Relaxed point defects in ZnBe2Se3 (Cc)

Each is one defect in a periodic cell, named by the atoms that it adds and removes. Nearby atoms may have rearranged, and its site needn't be the most stable one. Unless it was free, the lattice is the bulk crystal's, which may come from another functional.

Sn in place of one Zn atom (Be16Se24SnZn7, charge +2), relaxed in r2SCAN:
48
Lattice="-5.3859 5.6612 6.1481 -5.3859 -5.6612 6.1481 7.6481 5.6612 6.1447" pbc="T T T"
Se 0.068 1.057 2.529
Zn -1.103 -1.083 3.099
Se -4.182 -2.59 5.319
Se -4.399 0.924 5.333
Se -0.967 2.964 5.342
Se -4.199 4.473 5.422
Se -0.99 -1.074 5.492
Se 2.266 4.583 5.478
Sn -5.366 -4.701 6.141
Be 1.146 2.787 6.142
Zn -2.108 0.977 6.152
Be 4.347 4.633 6.178
Be -2.049 4.727 6.183
Se -2.025 -2.972 8.432
Se -5.473 -0.915 8.42
Se -5.279 2.671 8.425
Se 1.218 2.7 8.4
Se -2.207 4.727 8.404
Se 4.29 4.741 8.407
Se -2.056 1.076 8.563
Se 1.206 6.745 8.555
Be 0.069 0.945 9.128
Be 3.314 2.871 9.137
Zn -3.17 -0.978 9.216
Be -6.455 0.943 9.242
Be -3.168 2.877 9.236
Zn 0.091 4.702 9.204
Be 3.301 6.609 9.223
Be -6.48 -2.709 9.25
Be -3.105 6.589 9.251
Se -0.123 0.925 11.437
Se -6.529 0.926 11.486
Se -3.097 2.966 11.488
Se -3.296 6.583 11.475
Se 0.158 8.62 11.493
Se 0.131 4.596 11.625
Zn -4.227 0.973 12.293
Be -1.028 2.862 12.328
Be -4.252 4.709 12.289
Be 2.198 4.787 12.345
Zn -1.01 6.638 12.276
Be 2.211 8.375 12.342
Be -7.413 2.772 12.353
Se -4.361 4.729 14.537
Se -0.901 2.685 14.564
Se -0.919 6.747 14.7
Zn -2.065 4.699 15.226
Be -5.302 2.868 15.379

Sn in place of one Zn atom (Be16Se24SnZn7), loosely relaxed in r2SCAN:
48
Lattice="-5.3859 5.6612 6.1481 -5.3859 -5.6612 6.1481 7.6481 5.6612 6.1447" pbc="T T T"
Se 0.1 1.092 2.294
Zn -1.046 -0.929 3.058
Se -4.512 0.934 5.328
Se -0.901 2.91 5.338
Se -3.989 -2.37 5.362
Se -0.933 -0.99 5.491
Se -4.01 4.271 5.512
Se 2.174 4.55 5.511
Zn -2.208 1.005 6.097
Be -5.409 -0.89 6.203
Be -5.402 2.742 6.217
Be 1.147 2.735 6.2
Be -1.998 4.658 6.205
Be 4.259 4.697 6.173
Se -2.014 -2.931 8.448
Se -5.497 -0.91 8.437
Se -2.206 4.733 8.435
Se 4.29 4.77 8.399
Se -2.132 1.1 8.512
Se -5.327 2.702 8.461
Se 1.227 2.69 8.494
Se 1.184 6.764 8.574
Be -6.426 -2.797 9.208
Zn -3.2 -0.963 9.238
Be -0.045 0.964 9.241
Zn 0.08 4.702 9.243
Be -3.179 6.623 9.203
Be 3.288 6.619 9.23
Be -6.473 0.952 9.276
Be -3.219 2.898 9.253
Be 3.371 2.945 9.276
Se -0.49 0.941 11.447
Se -6.549 0.933 11.518
Se -3.188 3.029 11.516
Se -3.241 6.605 11.481
Se 0.153 8.675 11.534
Se 0.129 4.563 11.665
Sn 2.264 0.949 11.794
Zn -4.255 0.991 12.302
Be -1.121 2.835 12.335
Be -4.244 4.796 12.339
Zn -0.962 6.65 12.316
Be -7.384 2.859 12.352
Se -0.909 2.681 14.568
Se -4.347 4.775 14.618
Se -0.946 6.753 14.757
Be -5.309 2.904 15.421
Zn -2.03 4.655 15.407

Sn in place of one Zn atom (Be16Se24SnZn7, charge -2), loosely relaxed in r2SCAN:
48
Lattice="-5.3859 5.6612 6.1481 -5.3859 -5.6612 6.1481 7.6481 5.6612 6.1447" pbc="T T T"
Zn -1.037 -0.863 2.26
Se 0.271 1.221 3.128
Be -0.993 2.933 3.198
Se -4.046 -2.639 5.314
Se -4.454 0.906 5.297
Se -0.936 -1.073 5.363
Se -1.05 3.028 5.469
Se 2.143 4.483 5.466
Se -4.229 4.608 5.486
Zn -2.132 0.899 5.996
Be -5.333 -1.031 6.12
Be 4.259 4.643 6.14
Be 1.08 2.706 6.205
Be -5.331 2.798 6.164
Be -2.166 4.776 6.22
Se -1.958 -2.934 8.434
Se -5.495 -0.939 8.387
Se -2.145 1.064 8.413
Se -5.265 2.642 8.423
Se 4.138 4.682 8.382
Se 1.201 2.622 8.464
Se -2.227 4.773 8.474
Se 1.182 6.729 8.55
Be -0.047 0.883 9.107
Zn -3.211 -0.991 9.195
Be -3.199 2.869 9.221
Zn 0.088 4.648 9.208
Be 3.28 6.555 9.215
Be -6.414 0.934 9.255
Be 3.35 2.843 9.285
Be -3.025 6.69 9.413
Se -0.526 0.818 11.234
Se -6.516 0.93 11.501
Se -3.148 2.981 11.491
Se 0.184 8.627 11.515
Se 0.177 4.485 11.628
Se -3.11 6.568 11.66
Zn -4.238 0.949 12.271
Be -1.043 2.723 12.257
Be -7.397 2.866 12.272
Be -4.286 4.737 12.29
Zn -0.825 6.582 12.346
Sn 1.702 0.976 12.814
Se -0.865 2.607 14.553
Se -4.305 4.713 14.551
Se -0.875 6.71 14.745
Be -5.28 2.889 15.394
Zn -1.989 4.632 15.38

Sn in place of one Zn atom (Be16Se24SnZn7, charge -4), loosely relaxed in r2SCAN:
48
Lattice="-5.3859 5.6612 6.1481 -5.3859 -5.6612 6.1481 7.6481 5.6612 6.1447" pbc="T T T"
Zn -1.056 -0.593 1.723
Se 0.286 1.22 2.682
Be -0.954 2.867 3.234
Se -4.514 0.906 5.289
Se -4.076 -2.628 5.426
Se -1.041 -0.982 5.366
Se -0.947 2.927 5.476
Se -4.026 4.435 5.493
Se 2.113 4.471 5.536
Zn -2.234 0.93 6.096
Be -5.334 2.782 6.136
Be -2.027 -2.73 6.176
Be -5.348 -0.985 6.176
Be -2.034 4.704 6.218
Be 4.361 4.78 6.202
Be 1.102 2.689 6.258
Se -2.271 1.17 8.44
Se -5.438 2.814 8.362
Se 4.197 4.74 8.441
Se -1.98 -2.893 8.481
Se -5.52 -0.885 8.453
Se 1.242 2.639 8.535
Se -2.198 4.779 8.475
Se 1.178 6.739 8.532
Zn -3.204 -0.888 9.247
Be -3.375 2.932 9.208
Be 3.286 6.591 9.215
Be -6.469 1.017 9.252
Zn 0.09 4.645 9.281
Be 3.366 2.903 9.356
Be -3.089 6.677 9.389
Be 0.612 0.826 9.721
Se -1.094 1.003 11.252
Se -3.359 3.11 11.412
Se -6.56 0.962 11.513
Se 0.164 8.665 11.502
Se -3.198 6.576 11.627
Se 0.188 4.504 11.703
Sn 1.547 0.927 11.942
Zn -4.23 1.027 12.214
Be -4.428 4.77 12.269
Zn -0.894 6.602 12.313
Be -0.174 2.482 12.573
Se -4.302 4.719 14.569
Se -0.8 2.631 14.665
Se -0.927 6.747 14.752
Be -5.29 2.904 15.399
Zn -2.006 4.643 15.408

Sn in place of one Zn atom (Be16Se24SnZn7, charge -3, atomic moments summing to 0.5 μB), loosely relaxed in r2SCAN:
48
Lattice="-5.3859 5.6612 6.1481 -5.3859 -5.6612 6.1481 7.6481 5.6612 6.1447" pbc="T T T"
Zn -1.012 -0.584 1.877
Se 0.3 1.307 2.648
Be -0.949 2.922 3.252
Se -1.052 -0.994 5.348
Se -4.513 0.893 5.292
Se -4.131 -2.65 5.441
Se -4.027 4.379 5.439
Se -0.954 2.95 5.477
Se 2.079 4.481 5.521
Zn -2.226 0.937 6.088
Be -5.346 2.758 6.15
Be -2.049 -2.737 6.185
Be -5.358 -0.972 6.191
Be -2.044 4.727 6.227
Be 4.212 4.697 6.186
Be 1.098 2.685 6.261
Se -2.229 1.171 8.43
Se -5.404 2.813 8.375
Se 4.227 4.737 8.421
Se -1.965 -2.881 8.478
Se -5.506 -0.85 8.465
Se 1.248 2.659 8.536
Se -2.209 4.797 8.469
Se 1.179 6.744 8.551
Zn -3.182 -0.877 9.231
Be -3.331 2.928 9.213
Be 3.288 6.58 9.215
Be -6.466 1.035 9.267
Zn 0.075 4.654 9.266
Be 3.358 2.911 9.358
Be -3.079 6.706 9.386
Be 0.595 0.853 9.679
Se -1.009 0.944 11.271
Se -3.315 3.1 11.435
Se -6.557 0.971 11.524
Se 0.151 8.658 11.515
Se -3.203 6.58 11.617
Se 0.177 4.516 11.697
Sn 1.642 0.724 11.908
Zn -4.237 1.044 12.236
Be -4.427 4.761 12.258
Zn -0.916 6.612 12.345
Be -0.303 2.524 12.535
Se -4.301 4.728 14.558
Se -0.787 2.618 14.651
Se -0.925 6.758 14.765
Zn -1.998 4.636 15.34
Be -5.282 2.916 15.407

Sn in place of one Zn atom (Be16Se24SnZn7, charge -1, atomic moments summing to 0.5 μB), loosely relaxed in r2SCAN:
48
Lattice="-5.3859 5.6612 6.1481 -5.3859 -5.6612 6.1481 7.6481 5.6612 6.1447" pbc="T T T"
Se 0.135 1.128 2.421
Zn -1.024 -0.874 3.039
Be -1.029 2.857 3.105
Se -4.511 0.911 5.32
Se -4.033 -2.445 5.354
Se -0.905 2.931 5.366
Se -0.968 -1.008 5.473
Se -3.991 4.246 5.512
Se 2.174 4.544 5.497
Zn -2.207 1.006 6.082
Be -5.395 -0.929 6.2
Be -5.379 2.738 6.216
Be 1.146 2.733 6.187
Be -2.011 4.664 6.228
Be 4.265 4.709 6.167
Se -5.489 -0.911 8.439
Se 4.299 4.773 8.391
Se -2.01 -2.94 8.451
Se -2.129 1.109 8.483
Se -5.321 2.717 8.461
Se 1.227 2.691 8.459
Se -2.196 4.75 8.456
Se 1.186 6.759 8.565
Zn -3.187 -0.955 9.221
Be -0.015 0.958 9.227
Be -3.211 2.905 9.239
Zn 0.09 4.69 9.239
Be 3.3 6.631 9.213
Be -6.449 0.958 9.267
Be 3.369 2.914 9.275
Be -3.196 6.638 9.27
Se -0.558 0.947 11.397
Se -6.549 0.932 11.52
Sn 2.171 0.88 11.547
Se -3.191 3.034 11.504
Se -3.208 6.597 11.523
Se 0.171 8.693 11.516
Se 0.137 4.554 11.662
Zn -4.252 0.99 12.291
Be -7.423 2.846 12.349
Be -1.117 2.828 12.347
Be -4.278 4.785 12.308
Zn -0.917 6.657 12.316
Se -0.92 2.722 14.581
Se -4.373 4.757 14.555
Se -0.891 6.769 14.725
Be -5.309 2.909 15.398
Zn -2.086 4.751 15.437

Sn in place of one Zn atom (Be32Se48SnZn15, charge +1, atomic moments summing to 0.7 μB), relaxed in r2SCAN:
96
Lattice="4.2548 0 -12.2945 -13.0339 0 0.0034 -6.517 11.3224 0.0017" pbc="T T T"
Zn -2.259 0.978 -12.284
Be -5.425 2.809 -12.261
Be 0.944 2.835 -12.266
Be -2.256 4.713 -12.281
Be -8.794 4.806 -12.266
Zn -12.036 6.633 -12.279
Zn -5.522 6.64 -12.28
Be -2.27 8.343 -12.263
Be -8.768 8.442 -12.273
Be -11.948 10.347 -12.267
Be -5.583 10.32 -12.271
Se -5.42 2.7 -10.014
Se 1.077 2.699 -10.019
Se -8.873 4.744 -10.025
Se -2.358 4.729 -10.033
Se -2.166 8.335 -10.015
Se -8.686 8.35 -10.016
Se -12.12 10.388 -10.029
Se -5.632 10.391 -10.031
Se -2.188 1.073 -9.874
Se -11.963 6.738 -9.869
Se -5.447 6.734 -9.87
Se -8.711 1.059 -9.782
Be -6.53 0.935 -9.203
Be -0.072 0.943 -9.208
Be -9.86 2.918 -9.197
Be -3.301 2.878 -9.203
Zn -6.579 4.69 -9.206
Zn -0.074 4.696 -9.209
Be -9.843 6.611 -9.206
Be -3.327 6.585 -9.208
Be -13.083 8.534 -9.198
Be -6.58 8.529 -9.199
Zn -9.823 10.336 -9.209
Zn -3.362 10.272 -9.198
Se -6.683 0.926 -6.964
Se -0.164 0.928 -6.958
Se -3.228 2.972 -6.95
Se -9.937 6.597 -6.963
Se -3.419 6.58 -6.965
Se -9.755 2.97 -6.947
Se -13.01 8.628 -6.944
Se -6.493 8.627 -6.945
Se -13.029 4.588 -6.798
Se -6.512 4.588 -6.796
Se -16.292 10.247 -6.791
Se -9.765 10.246 -6.799
Zn -4.382 0.982 -6.183
Be -10.904 4.735 -6.16
Be -4.377 8.429 -6.15
Zn -10.91 0.983 -6.141
Be -7.636 2.788 -6.14
Be -1.118 2.785 -6.141
Be -4.387 4.718 -6.145
Zn -14.163 6.64 -6.144
Zn -7.647 6.641 -6.143
Be -10.895 8.446 -6.138
Be -14.163 10.375 -6.144
Be -7.644 10.38 -6.146
Se -7.567 2.694 -3.879
Se -1.044 2.7 -3.868
Se -4.489 4.73 -3.893
Se -10.989 4.76 -3.914
Se -4.286 8.33 -3.895
Se -10.815 8.359 -3.876
Se -14.268 10.396 -3.89
Se -7.75 10.398 -3.882
Se -4.35 1.075 -3.768
Se -10.84 1.08 -3.714
Se -14.09 6.736 -3.73
Se -7.575 6.741 -3.729
Be -8.707 0.94 -3.07
Be -2.235 0.945 -3.136
Be -11.947 2.917 -3.123
Be -5.455 2.882 -3.079
Zn -8.703 4.689 -3.077
Zn -2.202 4.696 -3.076
Be -11.969 6.613 -3.078
Be -5.454 6.591 -3.079
Be -15.211 8.536 -3.07
Be -8.705 8.535 -3.065
Zn -11.977 10.338 -3.082
Zn -5.44 10.319 -3.144
Se -2.537 0.921 -0.872
Se -11.751 3.194 -0.852
Se -8.811 0.924 -0.81
Se -5.39 2.971 -0.81
Se -5.541 6.544 -0.821
Se -12.06 6.621 -0.819
Se -15.11 8.597 -0.803
Se -8.618 8.625 -0.797
Se -15.154 4.583 -0.655
Se -8.612 4.611 -0.658
Se -18.284 10.007 -0.714
Se -11.93 10.238 -0.662
Sn -13.01 0.96 -0.119

Sn in place of one Zn atom (Be16Se24SnZn7, charge +2), relaxed in HSE06:
48
Lattice="-5.3859 5.6612 6.1481 -5.3859 -5.6612 6.1481 7.6481 5.6612 6.1447" pbc="T T T"
Se 0.068 1.067 2.524
Zn -1.102 -1.09 3.095
Se -4.186 -2.59 5.32
Se -4.411 0.922 5.331
Se -0.964 2.977 5.335
Se -4.2 4.474 5.436
Se -0.986 -1.086 5.5
Se 2.273 4.574 5.484
Sn -5.367 -4.696 6.143
Be 1.145 2.784 6.138
Zn -2.109 0.982 6.155
Be 4.35 4.635 6.181
Be -2.055 4.729 6.181
Se -2.02 -2.983 8.427
Se -5.484 -0.914 8.418
Se -5.27 2.658 8.421
Se 1.224 2.686 8.392
Se -2.219 4.728 8.399
Se 4.277 4.74 8.407
Se -2.046 1.089 8.575
Se 1.21 6.758 8.564
Be 0.074 0.943 9.133
Be 3.311 2.87 9.14
Be -6.481 -2.708 9.246
Zn -3.169 -0.979 9.212
Be -6.455 0.944 9.242
Be -3.165 2.881 9.236
Zn 0.091 4.696 9.197
Be -3.112 6.589 9.244
Be 3.299 6.608 9.226
Se -0.117 0.924 11.44
Se -6.54 0.924 11.482
Se -3.089 2.981 11.484
Se -3.306 6.582 11.466
Se 0.165 8.634 11.487
Se 0.135 4.584 11.628
Zn -4.228 0.981 12.292
Be -1.024 2.855 12.329
Be -4.254 4.71 12.29
Be 2.196 4.784 12.346
Zn -1.005 6.643 12.274
Be 2.212 8.376 12.342
Be -7.417 2.766 12.352
Se -4.366 4.728 14.535
Se -0.898 2.672 14.563
Se -0.913 6.759 14.707
Zn -2.058 4.696 15.235
Be -5.303 2.873 15.378

Sn in place of one Zn atom (Be16Se24SnZn7, charge +1, atomic moments summing to 0.7 μB), relaxed in HSE06:
48
Lattice="-5.3859 5.6612 6.1481 -5.3859 -5.6612 6.1481 7.6481 5.6612 6.1447" pbc="T T T"
Se 0.086 1.096 2.528
Zn -1.091 -1.015 3.096
Se -4.095 -2.478 5.317
Se -4.46 0.933 5.328
Se -0.944 2.971 5.355
Se -0.969 -1.047 5.512
Se -4.119 4.386 5.452
Se 2.221 4.566 5.498
Zn -2.155 0.998 6.128
Be -5.419 2.739 6.196
Be 1.142 2.77 6.175
Be -2.052 4.71 6.195
Be 4.304 4.679 6.164
Se -2.022 -2.958 8.439
Se -5.501 -0.902 8.424
Se -5.3 2.685 8.434
Se 1.222 2.688 8.439
Se -2.225 4.747 8.421
Se 4.275 4.766 8.394
Se -2.094 1.112 8.545
Se 1.193 6.773 8.571
Zn -3.191 -0.961 9.222
Be 0.01 0.96 9.179
Be -3.198 2.903 9.243
Be 3.333 2.915 9.198
Zn 0.083 4.703 9.222
Be 3.289 6.623 9.225
Be -6.462 -2.73 9.256
Be -6.469 0.959 9.259
Be -3.139 6.616 9.263
Se -0.307 0.932 11.417
Se -6.557 0.937 11.5
Se -3.135 3.014 11.496
Se -3.275 6.598 11.498
Se 0.158 8.666 11.505
Se 0.132 4.573 11.652
Sn 2.249 0.982 12.185
Zn -4.249 0.996 12.296
Be -1.067 2.838 12.321
Be -4.255 4.752 12.319
Be 2.216 4.776 12.34
Zn -0.977 6.654 12.304
Be -7.422 2.813 12.351
Se -0.899 2.677 14.56
Se -4.367 4.759 14.57
Se -0.928 6.771 14.737
Zn -2.05 4.687 15.301
Be -5.31 2.899 15.397

Sn in place of one Zn atom (Be16Se24SnZn7), relaxed in HSE06:
48
Lattice="-5.3859 5.6612 6.1481 -5.3859 -5.6612 6.1481 7.6481 5.6612 6.1447" pbc="T T T"
Se 0.1 1.101 2.289
Zn -1.051 -0.933 3.053
Se -4.522 0.931 5.327
Se -0.899 2.924 5.333
Se -3.988 -2.369 5.355
Se -0.928 -1.012 5.493
Se -4.015 4.275 5.515
Se 2.183 4.538 5.513
Zn -2.201 0.997 6.1
Be -5.409 -0.896 6.205
Be -5.401 2.741 6.214
Be 1.147 2.733 6.195
Be -2.005 4.657 6.206
Be 4.26 4.696 6.181
Se -2.008 -2.943 8.447
Se -5.51 -0.904 8.436
Se -2.203 4.737 8.436
Se 4.274 4.773 8.405
Se -2.119 1.117 8.521
Se -5.319 2.688 8.456
Se 1.229 2.671 8.487
Se 1.182 6.775 8.575
Be -6.425 -2.793 9.205
Zn -3.202 -0.957 9.233
Be -3.216 2.905 9.25
Be -3.183 6.622 9.2
Be 3.278 6.621 9.232
Be -6.476 0.955 9.281
Be -0.043 0.962 9.254
Be 3.365 2.946 9.273
Zn 0.094 4.693 9.255
Se -6.556 0.93 11.519
Se -0.481 0.934 11.457
Se -3.175 3.043 11.508
Se -3.251 6.603 11.473
Se 0.157 8.686 11.53
Se 0.132 4.551 11.682
Sn 2.257 0.966 11.779
Zn -4.248 0.996 12.291
Be -1.116 2.825 12.338
Be -4.246 4.794 12.337
Zn -0.961 6.653 12.319
Be -7.39 2.851 12.354
Se -0.907 2.671 14.571
Se -4.357 4.779 14.613
Se -0.942 6.766 14.768
Be -5.307 2.911 15.421
Zn -2.033 4.66 15.402

Sn in place of one Zn atom (Be16Se24SnZn7, charge -1, atomic moments summing to 0.5 μB), relaxed in HSE06:
48
Lattice="-5.3859 5.6612 6.1481 -5.3859 -5.6612 6.1481 7.6481 5.6612 6.1447" pbc="T T T"
Se 0.134 1.145 2.384
Zn -1.023 -0.872 3.027
Be -1.022 2.857 3.103
Se -4.527 0.904 5.315
Se -4.037 -2.451 5.355
Se -0.899 2.941 5.364
Se -0.966 -1.028 5.476
Se -3.976 4.226 5.518
Se 2.19 4.536 5.5
Zn -2.209 1 6.075
Be -5.398 -0.935 6.2
Be -5.377 2.733 6.214
Be 1.149 2.736 6.187
Be -2.007 4.662 6.235
Be 4.272 4.713 6.173
Se -5.501 -0.908 8.437
Se 4.284 4.772 8.396
Se -2.015 -2.95 8.451
Se -2.115 1.125 8.49
Se -5.311 2.706 8.456
Se 1.233 2.677 8.457
Se -2.208 4.76 8.458
Se 1.189 6.771 8.565
Zn -3.192 -0.947 9.217
Be -0.013 0.958 9.236
Be -3.208 2.91 9.238
Zn 0.095 4.685 9.242
Be 3.296 6.634 9.213
Be -6.448 0.961 9.271
Be 3.368 2.917 9.279
Be -3.215 6.643 9.269
Se -0.563 0.953 11.403
Se -6.556 0.929 11.52
Se -3.182 3.046 11.5
Se -3.223 6.597 11.519
Se 0.176 8.705 11.507
Sn 2.17 0.864 11.563
Se 0.141 4.545 11.67
Zn -4.246 0.994 12.282
Be -4.281 4.782 12.31
Zn -0.917 6.659 12.31
Be -7.427 2.838 12.35
Be -1.116 2.831 12.355
Se -0.914 2.714 14.585
Se -4.382 4.758 14.556
Se -0.884 6.786 14.732
Be -5.313 2.911 15.393
Zn -2.08 4.758 15.442

Sn in place of one Zn atom (Be16Se24SnZn7, charge -2), relaxed in HSE06:
48
Lattice="-5.3859 5.6612 6.1481 -5.3859 -5.6612 6.1481 7.6481 5.6612 6.1447" pbc="T T T"
Zn -1.056 -0.887 2.267
Se 0.264 1.219 3.124
Be -0.983 2.936 3.194
Se -4.038 -2.627 5.314
Se -0.92 -1.077 5.347
Se -4.472 0.908 5.3
Se -1.043 3.03 5.454
Se 2.163 4.468 5.479
Se -4.223 4.598 5.498
Zn -2.135 0.896 5.993
Be -5.329 -1.037 6.12
Be 1.08 2.706 6.203
Be -5.331 2.797 6.167
Be 4.267 4.652 6.15
Be -2.161 4.769 6.221
Se -1.954 -2.942 8.428
Se -5.502 -0.934 8.382
Se -2.137 1.078 8.424
Se -5.258 2.622 8.425
Se 4.117 4.684 8.387
Se 1.202 2.615 8.457
Se -2.245 4.775 8.469
Se 1.186 6.739 8.549
Be -0.047 0.885 9.113
Zn -3.207 -0.991 9.2
Be -3.197 2.873 9.226
Zn 0.078 4.647 9.208
Be 3.277 6.562 9.22
Be -6.418 0.929 9.262
Be 3.343 2.848 9.297
Be -3.035 6.695 9.409
Se -0.533 0.822 11.238
Se -6.529 0.933 11.503
Se -3.139 2.99 11.493
Se 0.188 8.64 11.511
Se 0.186 4.474 11.637
Se -3.131 6.567 11.649
Zn -4.232 0.942 12.264
Be -1.04 2.722 12.259
Be -7.395 2.875 12.265
Be -4.286 4.735 12.293
Zn -0.827 6.585 12.348
Sn 1.72 0.985 12.787
Se -0.85 2.592 14.547
Se -4.315 4.711 14.552
Se -0.872 6.727 14.757
Be -5.283 2.888 15.394
Zn -1.99 4.635 15.375

Sn in place of one Zn atom (Be16Se24SnZn7, charge -4), relaxed in HSE06:
48
Lattice="-5.3859 5.6612 6.1481 -5.3859 -5.6612 6.1481 7.6481 5.6612 6.1447" pbc="T T T"
Zn -1.04 -0.617 1.768
Se 0.292 1.242 2.668
Be -0.958 2.874 3.233
Se -4.532 0.903 5.289
Se -4.078 -2.626 5.421
Se -1.039 -0.994 5.357
Se -0.937 2.939 5.47
Se -4.025 4.432 5.51
Se 2.132 4.472 5.544
Zn -2.242 0.937 6.083
Be -5.337 2.784 6.138
Be -2.027 -2.736 6.176
Be -5.353 -0.989 6.179
Be -2.032 4.704 6.223
Be 4.342 4.786 6.194
Be 1.107 2.691 6.258
Se -2.263 1.191 8.437
Se -5.428 2.787 8.361
Se 4.19 4.744 8.438
Se -1.978 -2.894 8.479
Se -5.532 -0.886 8.453
Se 1.245 2.626 8.533
Se -2.224 4.781 8.472
Se 1.173 6.744 8.542
Zn -3.203 -0.874 9.247
Be -3.374 2.929 9.203
Be 3.276 6.593 9.218
Be -6.476 1.009 9.257
Zn 0.075 4.636 9.279
Be 3.359 2.903 9.353
Be -3.086 6.685 9.388
Be 0.637 0.813 9.715
Se -1.076 1.002 11.23
Se -3.338 3.111 11.402
Se -6.561 0.961 11.514
Se 0.169 8.69 11.501
Se -3.208 6.577 11.621
Se 0.189 4.495 11.71
Sn 1.558 0.917 11.945
Zn -4.221 1.031 12.218
Be -4.424 4.765 12.262
Zn -0.888 6.617 12.315
Be -0.181 2.479 12.577
Se -4.313 4.712 14.558
Se -0.799 2.619 14.675
Se -0.927 6.756 14.761
Be -5.291 2.906 15.404
Zn -2.018 4.642 15.413

Sn in place of one Zn atom (Be16Se24SnZn7, charge -3, atomic moments summing to 0.5 μB), relaxed in HSE06:
48
Lattice="-5.3859 5.6612 6.1481 -5.3859 -5.6612 6.1481 7.6481 5.6612 6.1447" pbc="T T T"
Zn -1.001 -0.587 1.914
Se 0.301 1.323 2.641
Be -0.946 2.928 3.257
Se -1.045 -1.012 5.346
Se -4.526 0.89 5.287
Se -4.138 -2.654 5.441
Se -0.954 2.96 5.481
Se -4.024 4.369 5.456
Se 2.101 4.485 5.526
Zn -2.228 0.928 6.09
Be -5.348 2.754 6.149
Be -2.057 -2.74 6.185
Be -5.36 -0.975 6.191
Be -2.045 4.731 6.235
Be 4.217 4.716 6.181
Be 1.104 2.693 6.256
Se -2.227 1.199 8.444
Se -5.407 2.802 8.368
Se 4.222 4.74 8.416
Se -1.973 -2.884 8.477
Se -5.525 -0.85 8.46
Se 1.257 2.648 8.531
Se -2.231 4.797 8.472
Se 1.179 6.752 8.552
Zn -3.191 -0.861 9.222
Be -3.344 2.931 9.212
Be 3.283 6.58 9.215
Be -6.472 1.033 9.266
Zn 0.07 4.65 9.265
Be 3.359 2.912 9.359
Be -3.085 6.709 9.384
Be 0.628 0.843 9.682
Se -1.017 0.955 11.245
Se -3.294 3.104 11.422
Se -6.573 0.974 11.518
Se 0.156 8.679 11.507
Se -3.216 6.577 11.612
Se 0.183 4.493 11.703
Sn 1.662 0.726 11.894
Zn -4.241 1.053 12.232
Be -4.422 4.749 12.255
Zn -0.912 6.614 12.349
Be -0.292 2.503 12.546
Se -4.307 4.718 14.556
Se -0.775 2.602 14.663
Se -0.924 6.766 14.774
Be -5.289 2.915 15.405
Zn -1.999 4.633 15.35
